Relaxed structures: MgZnSeTe

In MgZnSeTe, one Se atom in 16 was replaced by P, Br or Bi. All runs used one cell of 64 atoms, in which the atoms and the lattice relaxed.

MgZnSeTe (R3m), relaxed in r2SCAN+D3(BJ)-ATM:
{"group": "R3m", "cell": {"a": 4.26, "c": 20.808}, "sites": [["Mg", "3a", 0, 0, 0.0001], ["Se", "3a", 0, 0, 0.3701], ["Te", "3a", 0, 0, 0.8656], ["Zn", "3a", 0, 0, 0.4882]]}

P substituting for Se in MgZnSeTe (R3m), 1 in 16, relaxed in r2SCAN:
{"group": "R3m", "cell": {"a": 17.057, "c": 20.994}, "sites": [["Mg", "3a", 0, 0, 0.7496], ["Mg", "9b", 0.08, 0.16, 0.4142], ["Mg", "9b", 0.1665, 0.0832, 0.0836], ["Mg", "9b", 0.1673, 0.3345, 0.0826], ["Mg", "18c", 0.0833, 0.4164, 0.4162], ["P", "3a", 0, 0, 0.3819], ["Se", "9b", 0.0835, 0.1669, 0.0461], ["Se", "9b", 0.1665, 0.0833, 0.7127], ["Se", "9b", 0.1668, 0.3336, 0.7131], ["Se", "18c", 0.0005, 0.2506, 0.3794], ["Te", "3a", 0, 0, 0.8842], ["Te", "9b", 0.0836, 0.1673, 0.5504], ["Te", "9b", 0.1646, 0.0823, 0.2174], ["Te", "9b", 0.1667, 0.3334, 0.2173], ["Te", "18c", 0, 0.2501, 0.8841], ["Zn", "3a", 0, 0, 0.274], ["Zn", "9b", 0.0007, 0.5004, 0.2626], ["Zn", "9b", 0.0835, 0.167, 0.9291], ["Zn", "9b", 0.1659, 0.0829, 0.5952], ["Zn", "18c", 0.0846, 0.4175, 0.9292]]}

P substituting for Se in MgZnSeTe (R3m), 1 in 16, relaxed in PBEsol:
{"group": "R3m", "cell": {"a": 16.973, "c": 20.888}, "sites": [["Mg", "3a", 0, 0, 0.7498], ["Mg", "9b", 0.0801, 0.1602, 0.4142], ["Mg", "9b", 0.1664, 0.0832, 0.0838], ["Mg", "9b", 0.1673, 0.3346, 0.0827], ["Mg", "18c", 0.0833, 0.4165, 0.4164], ["P", "3a", 0, 0, 0.3819], ["Se", "9b", 0.0835, 0.167, 0.0458], ["Se", "9b", 0.1665, 0.0832, 0.7123], ["Se", "9b", 0.1668, 0.3337, 0.7128], ["Se", "18c", 0.0006, 0.2506, 0.3791], ["Te", "3a", 0, 0, 0.8845], ["Te", "9b", 0.0837, 0.1673, 0.5505], ["Te", "9b", 0.1642, 0.0821, 0.2178], ["Te", "9b", 0.1667, 0.3334, 0.2176], ["Te", "18c", 0, 0.2501, 0.8844], ["Zn", "3a", 0, 0, 0.2738], ["Zn", "9b", 0.0007, 0.5003, 0.2626], ["Zn", "9b", 0.0835, 0.167, 0.929], ["Zn", "9b", 0.1658, 0.0829, 0.595], ["Zn", "18c", 0.0846, 0.4175, 0.929]]}

P substituting for Se in MgZnSeTe (R3m), 1 in 16, relaxed in r2SCAN+D3(BJ)-ATM:
{"group": "R3m", "cell": {"a": 16.981, "c": 20.892}, "sites": [["Mg", "3a", 0, 0, 0.7496], ["Mg", "9b", 0.0801, 0.1601, 0.4142], ["Mg", "9b", 0.1664, 0.0832, 0.0836], ["Mg", "9b", 0.1673, 0.3346, 0.0826], ["Mg", "18c", 0.0833, 0.4165, 0.4162], ["P", "3a", 0, 0, 0.3822], ["Se", "9b", 0.0835, 0.167, 0.0462], ["Se", "9b", 0.1665, 0.0832, 0.7128], ["Se", "9b", 0.1668, 0.3336, 0.7132], ["Se", "18c", 0.0006, 0.2506, 0.3795], ["Te", "3a", 0, 0, 0.8841], ["Te", "9b", 0.0837, 0.1673, 0.5503], ["Te", "9b", 0.1644, 0.0822, 0.2173], ["Te", "9b", 0.1667, 0.3334, 0.2172], ["Te", "18c", 0, 0.2501, 0.884], ["Zn", "3a", 0, 0, 0.274], ["Zn", "9b", 0.0007, 0.5003, 0.2627], ["Zn", "9b", 0.0835, 0.167, 0.9291], ["Zn", "9b", 0.1659, 0.0829, 0.5952], ["Zn", "18c", 0.0846, 0.4176, 0.9292]]}

Br substituting for Se in MgZnSeTe (R3m), 1 in 16, relaxed in r2SCAN:
{"group": "R3m", "cell": {"a": 17.122, "c": 21.06}, "sites": [["Br", "3a", 0, 0, 0.3829], ["Mg", "3a", 0, 0, 0.7507], ["Mg", "9b", 0.001, 0.5005, 0.7506], ["Mg", "9b", 0.0884, 0.1768, 0.421], ["Mg", "9b", 0.1674, 0.0837, 0.0823], ["Mg", "18c", 0.0004, 0.25, 0.7506], ["Se", "9b", 0.0005, 0.5002, 0.3794], ["Se", "9b", 0.0832, 0.1665, 0.0464], ["Se", "9b", 0.1669, 0.0835, 0.7137], ["Se", "18c", 0.0836, 0.4164, 0.0463], ["Te", "3a", 0, 0, 0.8843], ["Te", "9b", 0.0831, 0.1662, 0.5522], ["Te", "9b", 0.1669, 0.3338, 0.2173], ["Te", "9b", 0.1706, 0.0853, 0.2166], ["Te", "18c", 0.0836, 0.4168, 0.5509], ["Zn", "3a", 0, 0, 0.2389], ["Zn", "9b", 0.0832, 0.1664, 0.9288], ["Zn", "9b", 0.1669, 0.3339, 0.5954], ["Zn", "9b", 0.1674, 0.0837, 0.5965], ["Zn", "18c", 0.0014, 0.2523, 0.262]]}

Br substituting for Se in MgZnSeTe (R3m), 1 in 16, relaxed in PBEsol:
{"group": "R3m", "cell": {"a": 17.038, "c": 20.95}, "sites": [["Br", "3a", 0, 0, 0.3808], ["Mg", "3a", 0, 0, 0.7509], ["Mg", "9b", 0.0011, 0.5005, 0.7508], ["Mg", "9b", 0.0882, 0.1764, 0.421], ["Mg", "9b", 0.1673, 0.0836, 0.0825], ["Mg", "18c", 0.0003, 0.2501, 0.7508], ["Se", "9b", 0.0004, 0.5002, 0.379], ["Se", "9b", 0.0832, 0.1665, 0.046], ["Se", "9b", 0.167, 0.0835, 0.7134], ["Se", "18c", 0.0837, 0.4164, 0.0459], ["Te", "3a", 0, 0, 0.8845], ["Te", "9b", 0.083, 0.1661, 0.5526], ["Te", "9b", 0.1669, 0.3338, 0.2176], ["Te", "9b", 0.1707, 0.0853, 0.217], ["Te", "18c", 0.0836, 0.4168, 0.5512], ["Zn", "3a", 0, 0, 0.2411], ["Zn", "9b", 0.0832, 0.1664, 0.9286], ["Zn", "9b", 0.1669, 0.3338, 0.5952], ["Zn", "9b", 0.1674, 0.0837, 0.5965], ["Zn", "18c", 0.0013, 0.2522, 0.2618]]}

Br substituting for Se in MgZnSeTe (R3m), 1 in 16, relaxed in r2SCAN+D3(BJ)-ATM:
{"group": "R3m", "cell": {"a": 17.046, "c": 20.955}, "sites": [["Br", "3a", 0, 0, 0.3822], ["Mg", "3a", 0, 0, 0.7507], ["Mg", "9b", 0.0011, 0.5005, 0.7505], ["Mg", "9b", 0.0882, 0.1764, 0.4208], ["Mg", "9b", 0.1674, 0.0837, 0.0824], ["Mg", "18c", 0.0004, 0.25, 0.7506], ["Se", "9b", 0.0005, 0.5002, 0.3795], ["Se", "9b", 0.0832, 0.1664, 0.0466], ["Se", "9b", 0.1669, 0.0835, 0.7138], ["Se", "18c", 0.0837, 0.4164, 0.0464], ["Te", "3a", 0, 0, 0.8842], ["Te", "9b", 0.0831, 0.1661, 0.5521], ["Te", "9b", 0.1669, 0.3338, 0.2172], ["Te", "9b", 0.1707, 0.0853, 0.2167], ["Te", "18c", 0.0836, 0.4168, 0.5508], ["Zn", "3a", 0, 0, 0.2397], ["Zn", "9b", 0.0832, 0.1663, 0.9288], ["Zn", "9b", 0.1669, 0.3338, 0.5953], ["Zn", "9b", 0.1674, 0.0837, 0.5965], ["Zn", "18c", 0.0014, 0.2523, 0.262]]}

Bi substituting for Se in MgZnSeTe (R3m), 1 in 16, spin-polarized, relaxed in r2SCAN:
{"group": "R3m", "cell": {"a": 17.207, "c": 20.903}, "sites": [["Bi", "3a", 0, 0, 0.8643], ["Mg", "3a", 0, 0, 0.5], ["Mg", "9b", 0.0001, 0.5, 0.5003], ["Mg", "9b", 0.0833, 0.1667, 0.1667], ["Mg", "9b", 0.1822, 0.0911, 0.8342], ["Mg", "18c", 0.087, 0.418, 0.1667], ["Se", "9b", 0.001, 0.5005, 0.8699], ["Se", "9b", 0.0828, 0.1655, 0.5373], ["Se", "9b", 0.1662, 0.0831, 0.2025], ["Se", "18c", 0.0004, 0.2565, 0.8703], ["Te", "3a", 0, 0, 0.3649], ["Te", "9b", 0.0004, 0.5002, 0.3654], ["Te", "9b", 0.0849, 0.1698, 0.0314], ["Te", "9b", 0.1679, 0.084, 0.6986], ["Te", "18c", 0.0002, 0.249, 0.3654], ["Zn", "3a", 0, 0, 0.9998], ["Zn", "9b", 0.0004, 0.5002, 0.9878], ["Zn", "9b", 0.083, 0.166, 0.6557], ["Zn", "9b", 0.1662, 0.0831, 0.3207], ["Zn", "18c", 0.0816, 0.4141, 0.6547]]}

Bi substituting for Se in MgZnSeTe (R3m), 1 in 16, spin-polarized, relaxed in PBEsol:
{"group": "R3m", "cell": {"a": 17.127, "c": 20.779}, "sites": [["Bi", "3a", 0, 0, 0.8642], ["Mg", "3a", 0, 0, 0.4998], ["Mg", "9b", 0.0003, 0.5002, 0.5001], ["Mg", "9b", 0.0832, 0.1665, 0.1664], ["Mg", "9b", 0.1825, 0.0913, 0.8345], ["Mg", "18c", 0.0872, 0.4182, 0.1667], ["Se", "9b", 0.0012, 0.5006, 0.8703], ["Se", "9b", 0.0827, 0.1654, 0.5378], ["Se", "9b", 0.1664, 0.0832, 0.2027], ["Se", "18c", 0.0005, 0.2567, 0.8707], ["Te", "3a", 0, 0, 0.3645], ["Te", "9b", 0.0003, 0.5002, 0.3651], ["Te", "9b", 0.0848, 0.1696, 0.0307], ["Te", "9b", 0.1678, 0.0839, 0.6986], ["Te", "18c", 0.0002, 0.249, 0.3651], ["Zn", "3a", 0, 0, 0.9976], ["Zn", "9b", 0.0003, 0.5002, 0.9881], ["Zn", "9b", 0.083, 0.166, 0.6561], ["Zn", "9b", 0.1662, 0.0831, 0.3207], ["Zn", "18c", 0.0816, 0.4143, 0.655]]}

Bi substituting for Se in MgZnSeTe (R3m), 1 in 16, spin-polarized, relaxed in r2SCAN+D3(BJ)-ATM:
{"group": "R3m", "cell": {"a": 17.133, "c": 20.796}, "sites": [["Bi", "3a", 0, 0, 0.8643], ["Mg", "3a", 0, 0, 0.5], ["Mg", "9b", 0.0001, 0.5001, 0.5003], ["Mg", "9b", 0.0833, 0.1667, 0.1667], ["Mg", "9b", 0.1823, 0.0912, 0.8343], ["Mg", "18c", 0.0871, 0.4181, 0.1668], ["Se", "9b", 0.001, 0.5005, 0.8698], ["Se", "9b", 0.0828, 0.1655, 0.5373], ["Se", "9b", 0.1662, 0.0831, 0.2024], ["Se", "18c", 0.0004, 0.2566, 0.8702], ["Te", "3a", 0, 0, 0.365], ["Te", "9b", 0.0003, 0.5002, 0.3655], ["Te", "9b", 0.0849, 0.1699, 0.0314], ["Te", "9b", 0.1679, 0.084, 0.6988], ["Te", "18c", 0.0002, 0.249, 0.3655], ["Zn", "3a", 0, 0, 0.9997], ["Zn", "9b", 0.0004, 0.5002, 0.9879], ["Zn", "9b", 0.083, 0.166, 0.6558], ["Zn", "9b", 0.1662, 0.0831, 0.3206], ["Zn", "18c", 0.0816, 0.4142, 0.6547]]}
